Relaxed surfaces of ZnSe (P3)

Miller indices refer to the conventional cell with roughly a = 17.3 Å, c = 6.5 Å. A slab's termination, or an adsorbate's site, needn't be the most stable one. Unless it was free, the lattice is the bulk crystal's, which may come from another functional.

A (10-10) slab (37 Se and 37 Zn atoms), relaxed in r2SCAN+rVV10 with the first 32 atoms held:
74
Lattice="6.5402 0 0 0 17.3551 0 0 0 28.6172" pbc="T T F"
Zn 3.267 14.176 11.235
Se 5.714 14.158 11.21
Se 2.441 1.352 11.73
Zn 6.535 1.371 11.733
Zn 3.267 3.622 12.003
Se 5.714 3.653 11.999
Zn 6.492 8.165 12.447
Se 2.43 8.235 12.543
Zn 3.336 10.506 12.789
Se 5.76 10.496 12.77
Se 2.441 15.075 13.337
Zn 6.535 15.068 13.32
Zn 3.274 0 13.582
Se 5.716 0 13.582
Se 2.443 4.57 14.105
Zn 6.532 4.568 14.111
Zn 3.269 6.856 14.398
Se 5.716 6.854 14.371
Zn 0.008 11.409 14.884
Se 2.458 11.41 14.888
Zn 3.275 13.693 15.174
Se 5.72 13.692 15.163
Se 2.441 0.928 15.679
Zn 6.535 0.916 15.694
Zn 3.275 3.209 15.957
Se 5.72 3.201 15.964
Se 2.446 7.762 16.497
Zn 6.539 7.763 16.481
Zn 3.28 10.045 16.736
Se 5.724 10.049 16.742
Se 2.443 14.617 17.278
Zn 6.532 14.613 17.273
Se 2.473 12.356 6.875
Se 5.788 14.813 7.094
Se 2.502 1.759 7.62
Zn 0.208 12.694 7.59
Zn 3.544 14.336 7.638
Se 5.787 4.245 7.929
Zn 0.279 2.162 8.315
Zn 3.572 3.68 8.486
Se 5.793 10.859 8.76
Zn 3.538 11.541 8.839
Zn 6.501 15.517 9.299
Se 2.436 15.562 9.389
Zn 3.246 0.516 9.557
Se 5.712 0.469 9.624
Se 2.417 5.012 10.145
Zn 6.437 5.096 10.119
Se 5.793 7.414 10.269
Zn 3.593 6.963 10.883
Zn 6.494 11.84 10.856
Se 2.439 11.87 10.954
Zn 3.267 16.898 17.505
Se 5.72 16.915 17.56
Zn 6.517 4.02 18.145
Se 2.446 4.125 18.066
Se 5.726 6.369 18.324
Zn 3.26 6.428 18.411
Se 2.452 10.969 18.848
Zn 6.522 10.913 18.914
Se 5.72 13.234 19.119
Zn 3.251 13.274 19.189
Zn 3.605 2.528 19.418
Se 2.426 0.455 19.648
Zn 6.447 0.543 19.723
Zn 0.271 7.724 19.994
Se 5.805 2.841 20.117
Zn 3.544 9.278 20.175
Se 2.501 7.195 20.579
Zn 0.28 14.603 20.772
Se 5.774 9.669 20.852
Zn 3.575 16.123 20.951
Se 2.505 14.054 21.355
Se 5.788 16.539 21.634

A (11-20) slab (74 Se and 74 Zn atoms), relaxed in r2SCAN+rVV10 with the first 78 atoms held:
148
Lattice="6.5402 0 0 0 30.0599 0 0 0 31.771" pbc="T T F"
Zn 6.491 1.615 11.461
Se 2.429 1.576 11.572
Zn 3.275 21.632 11.56
Se 5.72 21.621 11.561
Se 2.443 5.533 12.006
Zn 6.532 5.539 12.008
Zn 3.269 25.569 12.033
Se 5.716 25.581 12.009
Se 5.76 29.536 12.443
Zn 0.008 9.508 12.475
Se 2.458 9.505 12.472
Zn 3.336 29.535 12.465
Se 5.714 3.427 12.922
Se 2.43 13.428 12.916
Zn 3.267 3.431 12.953
Zn 6.492 13.536 12.964
Zn 3.275 7.385 13.366
Se 5.72 7.392 13.375
Zn 6.491 17.308 13.396
Se 2.429 17.423 13.374
Zn 3.578 15.36 13.721
Zn 3.336 11.338 13.837
Se 5.76 11.356 13.849
Zn 0.008 21.342 13.845
Se 2.458 21.346 13.843
Se 2.446 25.304 14.304
Zn 6.539 25.313 14.29
Se 5.785 15.275 14.46
Zn 3.336 19.247 14.747
Zn 0.008 29.269 14.731
Se 2.458 29.269 14.734
Se 5.76 19.228 14.757
Se 2.441 3.158 15.224
Zn 6.535 3.161 15.205
Zn 3.28 23.194 15.208
Se 5.724 23.199 15.205
Se 2.441 7.107 15.648
Zn 6.535 7.122 15.659
Zn 3.28 27.162 15.653
Se 5.724 27.163 15.659
Zn 3.275 1.043 16.123
Se 5.72 1.047 16.114
Se 2.429 11.06 16.104
Zn 6.491 11.137 16.193
Zn 3.274 5.01 16.576
Se 5.716 5.01 16.576
Zn 3.267 8.937 17.019
Se 5.714 8.965 17.031
Se 2.43 19.001 17.018
Zn 6.492 18.905 17.088
Se 5.785 13.075 17.421
Zn 6.539 22.939 17.491
Se 2.446 22.955 17.492
Zn 3.578 12.393 17.717
Se 5.785 16.739 17.846
Se 2.446 26.89 17.932
Zn 6.539 26.898 17.946
Zn 3.578 17.337 18.289
Se 2.443 0.791 18.408
Zn 6.532 0.79 18.401
Se 5.716 20.829 18.399
Zn 3.269 20.856 18.398
Zn 6.535 4.748 18.863
Se 2.441 4.765 18.856
Zn 3.28 24.793 18.867
Se 5.724 24.788 18.864
Se 2.443 8.706 19.314
Zn 6.532 8.701 19.318
Zn 3.269 28.725 19.297
Se 5.716 28.739 19.32
Zn 6.492 12.649 19.675
Se 5.714 2.638 19.773
Zn 3.267 2.663 19.754
Se 2.43 12.661 19.793
Zn 6.491 16.645 20.138
Zn 3.275 6.602 20.237
Se 5.72 6.591 20.239
Se 2.429 16.606 20.249
Se 2.523 22.145 6.809
Se 2.522 26.09 7.259
Zn 0.309 21.964 7.592
Se 5.783 19.867 7.816
Zn 0.306 26.061 8.059
Se 2.518 4.037 8.207
Zn 3.557 20.555 8.211
Zn 3.19 23.979 8.249
Se 5.706 23.954 8.346
Se 2.561 7.977 8.633
Se 5.783 28.057 8.734
Zn 0.299 3.848 8.96
Zn 3.556 27.312 8.989
Se 2.557 11.886 9.073
Se 5.759 1.761 9.168
Zn 0.364 7.871 9.37
Se 2.539 15.825 9.536
Zn 3.535 2.436 9.607
Se 5.692 5.836 9.715
Zn 3.17 5.883 9.659
Zn 0.364 11.816 9.825
Zn 3.173 9.788 10.123
Zn 6.529 19.791 10.116
Se 5.696 9.777 10.181
Se 2.456 19.762 10.201
Zn 0.326 15.772 10.26
Zn 3.163 13.699 10.546
Se 5.688 13.716 10.628
Se 2.453 23.735 10.616
Zn 6.538 23.726 10.662
Zn 3.242 17.575 11.033
Zn 6.511 27.695 11.009
Se 5.712 17.684 11.101
Se 2.45 27.69 11.097
Zn 3.281 10.542 20.69
Se 5.731 10.548 20.704
Se 2.448 20.551 20.686
Zn 6.513 20.693 20.728
Zn 3.347 14.509 21.114
Se 5.775 14.499 21.14
Se 2.428 24.528 21.161
Zn 6.441 24.531 21.223
Zn 3.612 22.468 21.516
Se 5.737 18.489 21.583
Se 2.432 28.479 21.603
Zn 3.273 18.448 21.704
Zn 6.447 28.474 21.671
Zn 3.641 26.439 21.964
Se 2.435 2.375 22.057
Zn 6.449 2.364 22.124
Se 5.818 22.417 22.255
Zn 3.646 0.331 22.399
Se 2.439 6.324 22.532
Zn 6.453 6.311 22.588
Se 5.84 26.359 22.694
Zn 3.651 4.278 22.869
Se 2.447 10.273 22.989
Se 5.842 0.246 23.138
Zn 6.462 10.253 23.051
Zn 3.658 8.231 23.336
Se 2.459 14.23 23.407
Zn 6.475 14.16 23.49
Se 5.849 4.191 23.6
Zn 0.291 17.631 23.551
Zn 3.661 12.192 23.781
Se 2.516 18.315 23.988
Se 5.856 8.136 24.066
Zn 3.6 16.22 24.182
Se 5.855 12.073 24.531
Se 5.818 16.014 24.936

A (10-10) slab (37 Se and 37 Zn atoms), relaxed in r2SCAN+rVV10 with the first 40 atoms held:
74
Lattice="6.5402 0 0 0 17.3551 0 0 0 30.1847" pbc="T T F"
Zn 3.275 0.452 11.182
Se 5.72 0.462 11.187
Se 2.429 5.004 11.716
Zn 6.491 5.115 11.754
Se 5.785 7.407 11.849
Zn 3.578 6.965 12.447
Zn 6.491 11.857 12.417
Se 2.429 11.879 12.533
Zn 3.267 14.176 12.802
Se 5.714 14.158 12.777
Se 2.441 1.352 13.297
Zn 6.535 1.371 13.3
Zn 3.267 3.622 13.57
Se 5.714 3.653 13.567
Zn 6.492 8.165 14.014
Se 2.43 8.235 14.11
Se 5.76 10.496 14.338
Zn 3.336 10.506 14.357
Se 2.441 15.075 14.905
Zn 6.535 15.068 14.887
Zn 3.274 0 15.149
Se 5.716 0 15.149
Se 2.443 4.57 15.673
Zn 6.532 4.568 15.678
Se 5.716 6.854 15.938
Zn 3.269 6.856 15.966
Zn 0.008 11.409 16.452
Se 2.458 11.41 16.455
Zn 3.275 13.693 16.741
Se 5.72 13.692 16.731
Se 2.441 0.928 17.247
Zn 6.535 0.916 17.261
Zn 3.275 3.209 17.525
Se 5.72 3.201 17.531
Zn 6.539 7.763 18.049
Se 2.446 7.762 18.065
Zn 3.28 10.045 18.304
Se 5.724 10.049 18.309
Se 2.443 14.617 18.846
Zn 6.532 14.613 18.841
Se 2.536 15.956 6.824
Se 5.821 1.095 7.15
Zn 0.328 16.376 7.536
Zn 3.612 0.506 7.696
Se 2.519 12.295 8.384
Zn 3.195 14.598 8.719
Se 5.711 14.663 8.793
Zn 0.301 12.562 9.13
Se 2.447 1.852 9.339
Zn 6.463 1.957 9.34
Se 5.863 4.28 9.534
Zn 3.666 3.778 10.056
Se 5.768 10.851 10.35
Zn 3.539 11.634 10.406
Se 2.453 15.518 10.912
Zn 6.537 15.541 10.946
Zn 3.272 16.896 19.07
Se 5.725 16.911 19.119
Zn 3.637 6.179 19.412
Se 2.435 4.121 19.651
Zn 6.448 4.182 19.691
Se 5.849 6.51 20.027
Zn 0.364 11.286 19.988
Se 2.575 10.805 20.513
Zn 3.191 13.133 20.701
Se 5.713 13.233 20.705
Zn 3.65 2.518 20.966
Se 2.449 0.464 21.208
Zn 6.471 0.569 21.263
Se 5.843 2.868 21.638
Zn 0.336 14.626 22.316
Zn 3.608 16.105 22.474
Se 2.546 14.038 22.871
Se 5.815 16.549 23.166

A (01-11) slab (74 Se and 74 Zn atoms), relaxed in r2SCAN+rVV10 with the first 55 atoms held:
148
Lattice="17.3551 0 0 -8.6775 16.3913 0 0 0 25.7763" pbc="T T F"
Se 6.397 5.343 10.787
Zn 5.016 7.361 10.819
Zn 1.845 15.669 10.773
Se 0.917 13.409 10.857
Zn -5.066 15.003 11.001
Se -0.443 4.61 11.093
Zn -1.822 6.647 11.122
Se -5.951 12.711 11.2
Se 10.03 3.869 11.428
Zn 5.578 14.189 11.355
Zn 8.678 5.9 11.452
Se 4.567 11.956 11.48
Se 3.202 3.164 11.722
Zn -1.371 13.491 11.71
Zn 1.828 5.198 11.825
Se -2.288 11.231 11.804
Se 13.681 2.415 12.048
Zn 9.06 12.802 11.957
Zn 12.3 4.449 12.076
Se 8.222 10.501 12.112
Zn 2.286 12.038 12.342
Se 6.846 1.7 12.374
Zn 5.499 3.745 12.383
Se 1.371 9.775 12.438
Se 11.878 9.06 12.745
Zn -4.576 11.332 12.66
Zn -1.713 3.543 12.809
Se 10.519 0.255 13.019
Zn 9.13 2.263 13.037
Zn 5.935 10.585 12.967
Se 5.015 8.326 13.064
Zn -0.915 9.861 13.289
Se -5.018 15.892 13.317
Se -1.823 7.598 13.377
Zn 2.855 1.73 13.598
Zn 9.594 9.138 13.6
Se 5.46 15.189 13.623
Zn 12.789 0.849 13.718
Se 8.678 6.875 13.692
Zn 2.731 8.401 13.935
Zn 5.957 0.08 13.979
Se -1.356 14.461 13.957
Se 1.819 6.148 14.056
Zn 13.245 7.685 14.229
Se 12.331 5.422 14.322
Se 9.149 13.721 14.261
Zn 6.391 6.961 14.547
Se 5.48 4.699 14.637
Se 2.272 13.006 14.59
Zn 0.923 15.043 14.614
Zn 7.536 15.401 14.782
Zn -0.512 6.143 14.856
Se -4.574 12.306 14.907
Zn -5.939 14.337 14.981
Se -1.27 3.876 15.072
Se 4.989 5.532 6.85
Se 1.912 13.854 6.806
Se -1.821 4.826 7.122
Se -5.032 13.22 7.125
Se 8.632 4.095 7.462
Se 5.538 12.487 7.487
Se 1.777 3.421 7.842
Zn 5.509 7.487 7.812
Se -1.336 11.798 7.77
Zn 1.036 15.624 7.856
Se 12.298 2.709 8.109
Zn -1.266 6.744 8.13
Se 9.139 11.143 8.074
Zn 3.96 14.12 8.07
Zn -5.886 15.006 8.209
Zn 3.045 5.305 8.269
Zn -2.961 13.393 8.294
Se 5.431 1.989 8.432
Zn 9.258 6.013 8.42
Se 2.279 10.335 8.376
Zn 6.371 4.19 8.517
Zn 13.624 4.591 8.526
Zn 0.884 12.318 8.587
Se -4.569 9.671 8.688
Zn -0.472 3.348 8.782
Zn 7.523 12.762 8.79
Zn -5.988 11.651 8.921
Se 16.082 1.194 9.055
Zn 10.159 3.003 9.108
Zn 4.401 11.124 9.144
Zn 3.193 2.141 9.349
Se 5.951 9.092 9.34
Se 9.073 0.756 9.407
Zn -2.423 10.428 9.446
Zn 13.862 1.517 9.572
Se -0.898 8.387 9.65
Se 2.05 0.022 9.801
Zn 8.35 9.735 9.796
Se 4.112 15.61 9.935
Se 9.665 7.616 9.965
Zn 6.637 0.818 10.089
Zn 1.509 8.952 10.13
Se 2.74 6.78 10.167
Se -2.747 14.85 10.216
Zn 12.094 8.254 10.438
Se 13.252 6.045 10.451
Se 7.821 14.284 10.551
Se 9.071 3.288 15.24
Se 6.019 11.635 15.163
Zn 10.053 5.543 15.267
Zn 4.525 13.611 15.331
Se -0.869 10.946 15.475
Zn 3.2 4.685 15.575
Se 2.101 2.516 15.666
Zn -2.345 12.94 15.669
Zn 13.762 4.054 15.777
Se 9.648 10.141 15.814
Se 12.807 1.787 15.989
Se 2.742 9.501 16.148
Zn 8.293 12.213 16.117
Se 5.945 1.14 16.199
Zn 10.445 1.636 16.201
Zn 5.115 9.761 16.238
Zn 6.839 3.5 16.357
Zn 1.309 11.66 16.442
Zn 3.592 0.909 16.546
Se -4.145 8.68 16.476
Zn -1.835 9.113 16.543
Se 16.484 0.495 16.601
Zn -5.521 10.891 16.744
Zn 14.181 -0.001 16.922
Se 6.415 7.881 16.883
Zn 8.836 8.215 16.897
Se 0.895 15.964 16.942
Se -0.287 7.355 17.126
Zn 2.278 7.459 17.158
Zn -1.515 15.744 17.167
Se -6.001 15.242 17.284
Zn 12.279 6.719 17.463
Se 9.977 6.282 17.597
Se 4.67 14.346 17.646
Zn 8.871 14.942 17.562
Zn -1.859 5.829 17.723
Se 3.139 5.49 17.924
Zn 5.508 5.792 17.927
Zn 2.332 14.147 17.897
Se -2.195 13.686 17.965
Se 13.56 4.797 18.182
Zn -4.566 13.444 18.188
Se 8.164 12.921 18.322
Se 6.977 4.176 18.575
Se 1.313 12.251 18.671
Se -5.329 11.432 18.976

A (11-20) slab (74 Se and 74 Zn atoms), relaxed in r2SCAN+rVV10 with the first 74 atoms held:
148
Lattice="6.5402 0 0 0 30.0599 0 0 0 31.3082" pbc="T T F"
Se 2.43 28.458 11.545
Zn 3.267 18.461 11.583
Se 5.714 18.457 11.552
Zn 6.492 28.566 11.593
Zn 6.491 2.278 12.025
Se 2.429 2.393 12.003
Zn 3.275 22.415 11.995
Se 5.72 22.422 12.004
Zn 3.578 0.33 12.35
Zn 0.008 6.313 12.474
Se 2.458 6.316 12.472
Zn 3.336 26.368 12.467
Se 5.76 26.386 12.479
Se 2.446 10.274 12.933
Zn 6.539 10.283 12.919
Se 5.785 0.245 13.089
Zn 3.336 4.217 13.377
Se 5.76 4.198 13.386
Zn 0.008 14.239 13.36
Se 2.458 14.239 13.363
Zn 3.28 8.164 13.837
Se 5.724 8.17 13.834
Zn 6.535 18.191 13.834
Se 2.441 18.187 13.853
Zn 3.28 12.132 14.282
Se 5.724 12.133 14.288
Se 2.441 22.137 14.277
Zn 6.535 22.152 14.289
Se 5.72 16.077 14.743
Se 2.429 26.09 14.733
Zn 3.275 16.073 14.753
Zn 6.491 26.167 14.822
Zn 3.274 20.04 15.205
Se 5.716 20.04 15.205
Se 2.43 3.971 15.648
Zn 3.267 23.966 15.648
Zn 6.492 3.875 15.717
Se 5.714 23.995 15.661
Se 2.446 7.925 16.121
Zn 6.539 7.909 16.12
Se 5.785 28.105 16.05
Zn 3.578 27.423 16.347
Se 5.785 1.709 16.475
Se 2.446 11.86 16.561
Zn 6.539 11.868 16.576
Zn 3.578 2.307 16.918
Zn 3.269 5.826 17.027
Se 5.716 5.799 17.028
Se 2.443 15.821 17.037
Zn 6.532 15.82 17.031
Zn 3.28 9.763 17.496
Se 5.724 9.758 17.493
Se 2.441 19.795 17.485
Zn 6.535 19.778 17.492
Zn 3.269 13.695 17.926
Se 5.716 13.709 17.949
Se 2.443 23.736 17.943
Zn 6.532 23.731 17.947
Zn 6.492 27.679 18.304
Zn 3.267 17.693 18.384
Se 5.714 17.668 18.402
Se 2.43 27.691 18.422
Zn 6.491 1.615 18.767
Se 2.429 1.576 18.878
Zn 3.275 21.632 18.867
Se 5.72 21.621 18.868
Se 2.443 5.533 19.312
Zn 6.532 5.539 19.315
Zn 3.269 25.569 19.34
Se 5.716 25.581 19.315
Se 5.76 29.536 19.75
Zn 0.008 9.508 19.781
Se 2.458 9.505 19.779
Zn 3.336 29.535 19.771
Se 2.535 19.07 6.831
Se 5.912 12.724 7.151
Se 2.577 23.012 7.253
Zn 0.321 18.865 7.603
Se 2.574 26.928 7.702
Se 5.792 16.77 7.8
Zn 0.384 22.897 8.005
Zn 3.925 12.682 8.117
Se 2.57 0.815 8.196
Zn 3.575 17.47 8.212
Zn 3.198 20.918 8.273
Se 5.716 20.859 8.356
Zn 0.383 26.841 8.46
Se 2.561 4.776 8.621
Zn 3.198 24.825 8.734
Se 5.718 24.803 8.825
Zn 0.363 0.732 8.908
Se 2.546 8.696 9.074
Zn 3.176 28.739 9.18
Se 5.703 28.747 9.257
Zn 0.367 4.682 9.368
Zn 6.522 12.67 9.44
Zn 3.17 2.671 9.639
Se 5.697 2.643 9.712
Zn 0.331 8.655 9.804
Se 2.424 12.609 9.844
Zn 3.174 6.584 10.113
Zn 6.502 16.605 10.105
Se 5.699 6.59 10.176
Se 2.452 16.612 10.177
Zn 3.268 10.364 10.639
Se 5.73 10.579 10.634
Se 2.46 20.571 10.621
Zn 0.009 20.567 10.662
Se 5.779 14.457 11.041
Zn 3.35 14.532 11.112
Zn 0.026 24.535 11.132
Se 2.475 24.539 11.084
Zn 3.282 3.434 20.236
Se 5.731 3.424 20.247
Se 2.456 13.439 20.221
Zn 6.528 13.581 20.275
Zn 3.284 7.387 20.657
Se 5.735 7.386 20.705
Se 2.427 17.417 20.688
Zn 6.442 17.416 20.76
Zn 3.615 15.359 21.045
Se 5.744 11.381 21.134
Zn 3.28 11.337 21.223
Se 2.433 21.364 21.162
Zn 6.446 21.358 21.22
Zn 3.642 19.319 21.503
Se 2.437 25.312 21.632
Zn 6.446 25.31 21.664
Se 5.819 15.305 21.795
Zn 3.651 23.269 21.967
Se 2.45 29.269 22.052
Zn 6.457 29.257 22.1
Se 5.84 19.241 22.236
Zn 3.659 27.229 22.412
Se 2.448 3.158 22.535
Zn 6.463 3.132 22.593
Se 5.852 23.192 22.69
Zn 3.664 1.115 22.868
Se 2.452 7.114 22.968
Zn 6.471 7.044 23.052
Zn 0.296 10.521 23.106
Se 5.859 27.144 23.135
Zn 3.658 5.076 23.331
Se 2.524 11.206 23.515
Se 5.862 1.012 23.598
Zn 3.598 9.11 23.723
Se 5.852 4.951 24.077
Se 5.815 8.904 24.486

A (2-1-11) slab (74 Se and 74 Zn atoms), relaxed in r2SCAN+rVV10 with the first 56 atoms held:
148
Lattice="18.5465 0 0 -5.8138 17.6117 0 0 0 24.2266" pbc="T T F"
Se 3.634 16.277 10.237
Zn 8.455 0.894 10.331
Se 8.907 5.545 10.344
Zn 3.227 11.661 10.251
Se 6.028 0.694 10.503
Zn 5.075 2.956 10.514
Zn -0.207 13.649 10.484
Se 2.636 2.751 10.8
Zn 1.62 4.997 10.792
Zn -3.631 15.686 10.751
Se 2.045 9.605 10.894
Zn 17.314 0.076 11.031
Se -0.807 4.734 11.052
Zn -1.802 6.962 11.154
Se -1.376 11.624 11.192
Zn 13.887 2.106 11.302
Se 14.317 6.766 11.329
Zn 13.315 8.993 11.448
Se 13.775 13.644 11.457
Zn 10.495 4.117 11.563
Se 10.897 8.802 11.646
Zn 9.802 11.009 11.698
Se 10.343 15.655 11.741
Se 12.725 0.081 12.009
Se 7.444 10.714 12.034
Zn 6.543 12.938 11.957
Zn 7.477 5.841 12.232
Se 4.093 12.826 12.193
Se 9.318 2.094 12.286
Zn 3.084 15.04 12.273
Zn 0.191 10.209 12.394
Se 0.652 14.846 12.433
Zn -0.346 17.073 12.533
Se 5.884 4.095 12.564
Zn 3.203 8.368 12.575
Zn -3.215 12.218 12.686
Se -2.772 16.874 12.706
Zn 2.06 1.499 12.806
Se 2.473 6.111 12.839
Zn 11.941 14.237 12.935
Se -0.369 1.277 12.977
Zn 17.177 3.5 13.081
Se -0.932 8.155 13.11
Zn 8.486 16.282 13.21
Se 14.748 3.298 13.252
Zn 13.754 5.527 13.354
Se 14.183 10.188 13.403
Zn 10.884 0.67 13.507
Se 11.329 5.319 13.525
Zn 10.235 7.513 13.641
Se 10.787 12.186 13.648
Zn 7.47 2.667 13.786
Se 7.841 7.509 13.816
Se 7.334 14.229 13.923
Zn 4.078 4.744 14.1
Se 4.673 9.381 14.071
Se 1.853 9.648 6.765
Se 1.114 16.54 6.81
Se -1.747 11.615 7.045
Se 3.455 0.752 7.163
Se 0.07 2.817 7.449
Se 13.4 13.577 7.354
Zn 0.593 11.44 7.472
Zn 4.861 2.454 7.593
Se 10.02 15.633 7.578
Se 15.164 4.785 7.707
Se 12.41 0.045 7.831
Zn -2.823 13.56 7.841
Zn 1.222 4.707 7.872
Zn 12.198 9.198 7.885
Se 11.792 6.825 8.02
Zn 10.168 10.337 8.01
Zn 16.245 6.704 8.12
Zn 12.341 15.544 8.09
Se 9.008 1.916 8.152
Se 8.279 8.838 8.345
Zn -0.563 17.071 8.348
Zn 8.908 17.572 8.349
Zn 2.173 15.391 8.46
Zn 11.316 2 8.631
Se 5.682 4.34 8.559
Se 4.918 10.851 8.582
Zn 1.415 8.476 8.704
Zn 1.785 1.566 8.76
Zn 8.003 3.868 8.902
Se 2.485 6.26 8.894
Zn 16.861 3.562 9.018
Zn 6.005 12.769 8.965
Se 1.645 13.067 9.014
Zn -2.256 10.543 9.132
Se -1.118 8.297 9.202
Zn 13.417 5.657 9.285
Se -1.774 15.113 9.325
Se 13.907 10.189 9.412
Zn 12.885 12.423 9.45
Zn 10.074 7.67 9.54
Se -5.19 17.137 9.57
Se 10.443 12.224 9.676
Zn 9.615 14.48 9.665
Se 15.748 1.518 9.849
Zn 6.936 10.071 9.81
Zn 6.03 16.64 9.945
Se 7.137 14.418 10.038
Se 12.351 3.548 10.114
Se 1.09 11.445 14.325
Se 3.906 16.22 14.276
Zn 0.678 6.796 14.425
Zn 3.615 11.557 14.403
Se 6.354 0.663 14.464
Zn 0.02 13.621 14.498
Zn -2.698 8.852 14.639
Se -2.392 13.344 14.624
Se 2.942 2.651 14.798
Zn -3.288 15.596 14.76
Se 12.813 15.418 14.904
Zn 12.307 10.684 14.966
Zn 9.154 13.177 15.033
Se 15.212 0.049 15.067
Zn 10.434 3.659 15.069
Se -0.454 4.638 15.084
Zn 5.156 14.271 15.073
Zn 17.738 0.172 15.154
Zn 1.743 16.367 15.238
Zn 7.086 5.808 15.301
Se 14.834 6.653 15.278
Zn 4.21 0.774 15.494
Zn 13.911 2.411 15.471
Se 11.624 1.688 15.565
Zn 3.722 7.837 15.599
Se 10.929 8.767 15.7
Se 8.207 3.769 15.845
Zn 12.811 7.553 15.763
Zn 0.766 2.73 15.931
Zn 0.294 9.82 15.874
Se 4.848 5.798 16.142
Zn -3.168 11.713 16.187
Zn 16.022 4.58 16.269
Se 1.475 7.842 16.447
Se 4.022 12.805 16.38
Zn 12.127 13.698 16.399
Zn 9.533 15.886 16.443
Se 0.238 15.078 16.548
Se -1.925 9.792 16.744
Se -1.912 16.371 16.712
Se 13.169 11.714 17.043
Se 0.342 0.818 17.105
Se 9.818 13.79 17.271
Se 14.707 3.249 17.507

A (2-1-11) slab (74 Se and 74 Zn atoms), relaxed in r2SCAN+rVV10 with the first 55 atoms held:
148
Lattice="18.5465 0 0 -5.8138 17.6117 0 0 0 24.4273" pbc="T T F"
Se 6.601 2.355 10.305
Zn 0.335 15.315 10.292
Zn -2.513 10.459 10.445
Se -2.092 15.116 10.464
Zn -3.045 17.377 10.476
Zn 12.61 12.496 10.713
Zn 17.86 1.807 10.754
Se -5.484 17.173 10.761
Se -0.262 6.415 10.856
Se 15.434 1.544 11.013
Zn 9.194 14.497 10.992
Zn 14.438 3.772 11.116
Se 14.864 8.434 11.153
Se 12.011 3.576 11.29
Zn 5.767 16.528 11.263
Zn 11.009 5.803 11.41
Se 11.469 10.454 11.418
Zn 8.189 0.927 11.525
Se 8.591 5.612 11.608
Zn 7.496 7.819 11.659
Se 8.036 12.465 11.702
Zn 4.237 9.748 11.919
Se 5.137 7.524 11.995
Se 4.605 14.503 11.971
Zn 5.171 2.651 12.193
Se 1.786 9.636 12.154
Zn 0.778 11.85 12.234
Se 1.198 16.516 12.247
Zn -2.115 7.019 12.356
Se -1.654 11.656 12.394
Se 3.577 0.905 12.526
Zn 0.897 5.178 12.537
Zn -2.652 13.883 12.495
Zn 13.026 9.028 12.647
Se 13.468 13.684 12.668
Se 0.167 2.921 12.8
Zn 12.486 15.921 12.768
Zn 9.634 11.047 12.897
Se 10.057 15.698 12.938
Zn 14.871 0.31 13.042
Se 15.308 4.965 13.072
Se 12.442 0.108 13.213
Zn 6.18 13.092 13.171
Zn 11.448 2.337 13.316
Se 11.876 6.997 13.365
Se 9.023 2.129 13.486
Zn 2.764 15.092 13.468
Zn 7.929 4.323 13.602
Se 8.48 8.995 13.609
Zn -0.65 17.089 13.748
Se 5.535 4.319 13.777
Se 5.028 11.039 13.884
Se 2.367 6.191 14.033
Zn 1.772 1.554 14.061
Zn 1.216 8.295 14.141
Se 14.604 8.431 6.923
Se -1.137 13.473 6.863
Se -4.689 15.122 7.121
Se 11.053 10.377 7.303
Se 10.483 17.198 7.415
Se 7.692 12.436 7.542
Zn -3.125 16.681 7.586
Se 12.838 1.539 7.665
Zn 13.419 10.266 7.66
Se 4.27 14.459 7.819
Zn 17.459 1.444 7.861
Zn 9.928 6.046 7.868
Se 9.501 3.661 7.976
Zn 7.879 7.156 7.971
Zn 10.023 12.34 8.044
Zn 13.958 3.421 8.078
Se 0.911 16.351 8.128
Se 5.983 5.642 8.295
Zn -2.935 13.759 8.314
Zn 6.58 14.363 8.318
Zn -0.234 12.058 8.426
Se 3.373 1.067 8.47
Se 2.633 7.652 8.563
Zn 3.211 16.427 8.611
Zn 12.232 15.939 8.731
Se 0.215 3.056 8.787
Zn 5.698 0.678 8.867
Zn 3.674 9.609 8.886
Se -0.775 9.789 8.864
Zn 14.543 0.332 8.986
Zn 13.976 7.629 8.982
Se 14.999 5.155 9.105
Zn 11.103 2.474 9.243
Se 14.41 11.85 9.26
Zn -1.224 4.815 9.39
Se 11.628 7 9.391
Zn 10.589 9.24 9.409
Zn 7.78 4.487 9.501
Se 11.031 13.936 9.527
Se 8.13 9.031 9.64
Zn 7.305 11.291 9.635
Zn 4.661 6.862 9.781
Se 7.615 15.926 9.813
Zn 3.656 13.443 9.928
Se 4.808 11.225 9.998
Se 10.053 0.374 10.091
Zn 0.896 8.631 10.085
Se 1.279 13.059 10.196
Se 1.715 13.08 14.19
Se -1.226 8.111 14.277
Zn 16.879 3.587 14.391
Zn -2.159 10.355 14.433
Se -1.762 15.043 14.495
Zn 13.522 5.671 14.599
Se 13.963 10.211 14.567
Se 10.554 12.28 14.817
Se -5.159 17.061 14.759
Zn 10.012 7.554 14.943
Zn 13.039 12.51 14.869
Se 15.782 1.461 15.024
Zn 6.907 10.066 15.007
Zn 7.958 0.694 15.058
Zn -0.487 13.155 15.137
Se 7.058 14.3 15.115
Se 12.53 3.46 15.236
Zn 9.598 14.553 15.165
Zn 4.74 2.654 15.272
Se 3.677 16.415 15.325
Zn 3.105 11.49 15.444
Zn 6.254 16.638 15.421
Zn 1.371 4.652 15.561
Zn -3.977 15.14 15.608
Zn 10.544 4.432 15.73
Se 8.633 5.593 15.651
Se 5.81 0.581 15.877
Zn -2.078 6.552 15.879
Zn 11.23 17.128 15.871
Se 2.515 2.629 16.108
Zn 13.097 8.626 16.11
Se 1.381 9.871 16.14
Zn 13.76 1.391 16.27
Se -0.85 4.605 16.431
Zn 9.793 10.661 16.371
Se -0.744 11.132 16.361
Zn 3.621 14.522 16.577
Se 14.256 6.631 16.706
Zn 6.343 12.65 16.673
Se -4.268 13.199 16.764
Se 10.879 8.643 16.956
Se 7.514 10.659 17.211
Se 10.302 15.521 17.167
Se 12.332 0.122 17.468
Se 4.065 12.527 17.524
